Relaxed structures from a DFT study of a 6-layer stack of MoSe2 in AbA BcB CaC AbA BcB CaC stacking; sites lettered from the bottom, anions in capitals

They can include metastable forms, forms that only their symmetry keeps from distorting, and reference structures, such as a clean host or a free molecule. Many lattices were held, and may come from another functional.

A free-standing sheet (6 Mo and 12 Se atoms), relaxed in r2SCAN+rVV10:
18
Lattice="2.8598 -1.6511 0 2.8598 1.6511 0 0 0 50" pbc="T T F"
Se 0 0 6.927
Mo 1.907 0 8.587
Se 0 0 10.249
Se 1.907 0 13.498
Mo 3.813 0 15.158
Se 1.907 0 16.82
Se 3.813 0 20.06
Mo 0 0 21.72
Se 3.813 0 23.382
Se 0 0 26.619
Mo 1.907 0 28.28
Se 0 0 29.942
Se 1.907 0 33.181
Mo 3.813 0 34.841
Se 1.907 0 36.503
Se 3.813 0 39.751
Mo 0 0 41.412
Se 3.813 0 43.073

A free-standing sheet (6 Mo and 12 Se atoms), relaxed in rev-vdW-DF2:
18
Lattice="2.8525 -1.6469 0 2.8525 1.6469 0 0 0 51" pbc="T T F"
Se 0 0 7.535
Mo 1.902 0 9.213
Se 0 0 10.894
Se 1.902 0 14.047
Mo 3.803 0 15.726
Se 1.902 0 17.407
Se 3.803 0 20.562
Mo 0 0 22.241
Se 3.803 0 23.922
Se 0 0 27.078
Mo 1.902 0 28.757
Se 0 0 30.438
Se 1.902 0 33.594
Mo 3.803 0 35.272
Se 1.902 0 36.954
Se 3.803 0 40.108
Mo 0 0 41.787
Se 3.803 0 43.466

A free-standing sheet (6 Mo and 12 Se atoms), relaxed in optB86b-vdW:
18
Lattice="2.8502 -1.6456 0 2.8502 1.6456 0 0 0 51" pbc="T T F"
Se 0 0 7.5
Mo 1.9 0 9.178
Se 0 0 10.86
Se 1.9 0 14.026
Mo 3.8 0 15.705
Se 1.9 0 17.387
Se 3.8 0 20.554
Mo 0 0 22.234
Se 3.8 0 23.916
Se 0 0 27.085
Mo 1.9 0 28.764
Se 0 0 30.446
Se 1.9 0 33.614
Mo 3.8 0 35.293
Se 1.9 0 36.975
Se 3.8 0 40.142
Mo 0 0 41.822
Se 3.8 0 43.501

A free-standing sheet (6 Mo and 12 Se atoms), relaxed in LDA:
18
Lattice="2.8095 -1.6221 0 2.8095 1.6221 0 0 0 50" pbc="T T F"
Se 0 0 7.414
Mo 1.873 0 9.075
Se 0 0 10.74
Se 1.873 0 13.776
Mo 3.746 0 15.438
Se 1.873 0 17.104
Se 3.746 0 20.149
Mo 0 0 21.812
Se 3.746 0 23.477
Se 0 0 26.524
Mo 1.873 0 28.186
Se 0 0 29.852
Se 1.873 0 32.897
Mo 3.746 0 34.559
Se 1.873 0 36.225
Se 3.746 0 39.261
Mo 0 0 40.924
Se 3.746 0 42.587
